Relaxed structures: C2/m As2Te3(001) on P-3m1 Sm2O2S(01-11)

1 cell of As2Te3(001) on 1 of Sm2O2S(01-11), with [010] along [2-1-10]; the film is strained by +2.6% and −3.2% in the plane and +1.1% along its normal. The learned potential PET-MAD placed the film on the substrate, for up to three pairs of terminations. DFT then relaxed up to 6 Å on each side of the interface, with the rest of the substrate held and the rest of the film rigid, and the same atoms of each slab alone.

The interface (12 As, 12 O, 6 S, 12 Sm and 18 Te atoms), relaxed in r2SCAN+rVV10:
60
Lattice="3.8919 0 0 1.946 7.5179 0 0 0 60.48" pbc="T T F"
O 3.892 3.267 6.906
Sm 1.944 2.297 7.447
S 1.947 7.441 7.447
Sm 3.891 5.283 7.838
O 1.946 4.319 8.513
O 1.948 1.729 9.604
Sm 3.892 0.71 10.254
S 3.89 6.01 10.485
Sm 1.947 3.784 10.653
O 3.894 2.792 11.308
O 3.892 0.251 12.458
Sm 3.892 6.726 13.192
S 1.946 4.533 13.349
Sm 3.892 2.341 13.506
O 1.946 1.298 14.24
O 3.892 6.258 15.471
Sm 1.946 5.215 16.205
S 3.892 3.022 16.362
Sm 1.946 0.83 16.519
O 1.946 7.305 17.253
O 1.945 4.77 18.481
Sm 3.891 3.729 19.171
S 1.945 1.517 19.337
Sm 1.946 6.843 19.558
O 3.891 5.808 20.282
O 3.891 3.202 21.38
Sm 1.945 2.208 22.09
S 3.891 0.042 22.507
Sm 3.891 5.235 22.543
O 1.945 4.215 23.103
As 1.943 1.238 25.047
Te 3.884 6.29 25.888
Te 3.882 2.359 26.506
As 1.935 7.152 27.844
Te 1.932 4.689 28.967
Te 1.932 0.688 29.613
As 3.87 5.749 30.734
Te 3.876 2.97 32.185
Te 1.929 6.555 32.709
As 1.928 4.099 33.693
As 1.921 0.566 35.031
Te 3.873 5.628 36.032
Te 3.869 1.697 36.539
As 1.922 6.44 37.989
Te 1.928 3.904 39.038
Te 3.873 7.45 39.796
As 3.87 4.918 40.835
Te 3.876 2.139 42.286
Te 1.929 5.724 42.81
As 1.928 3.268 43.794
As 3.866 7.253 45.132
Te 3.872 4.797 46.133
Te 3.869 0.866 46.64
As 1.922 5.609 48.09
Te 1.931 3.124 49.175
Te 3.876 6.63 49.915
As 3.873 4.145 50.991
Te 3.87 1.381 52.384
Te 1.933 4.936 52.983
As 1.926 2.48 53.853

The strained slab of C2/m As2Te3(001) alone (12 As and 18 Te atoms), relaxed in r2SCAN+rVV10:
30
Lattice="3.8919 0 0 1.946 7.5179 0 0 0 43.2" pbc="T T F"
As 1.938 1.303 7.207
Te 3.88 6.353 8.036
Te 3.878 2.369 8.706
As 1.931 7.14 10.019
Te 1.93 4.686 11.135
Te 1.928 0.671 11.805
As 3.87 5.72 12.919
Te 3.876 2.941 14.37
Te 1.929 6.526 14.894
As 1.928 4.07 15.878
As 1.92 0.537 17.216
Te 3.872 5.599 18.217
Te 3.869 1.668 18.724
As 1.922 6.411 20.174
Te 1.928 3.875 21.223
Te 3.873 7.421 21.981
As 3.87 4.889 23.02
Te 3.876 2.11 24.471
Te 1.929 5.695 24.995
As 1.928 3.239 25.979
As 3.866 7.224 27.317
Te 3.872 4.768 28.319
Te 3.869 0.837 28.825
As 1.922 5.58 30.276
Te 1.93 3.095 31.36
Te 3.876 6.601 32.1
As 3.872 4.116 33.176
Te 3.87 1.352 34.569
Te 1.933 4.907 35.168
As 1.926 2.451 36.038
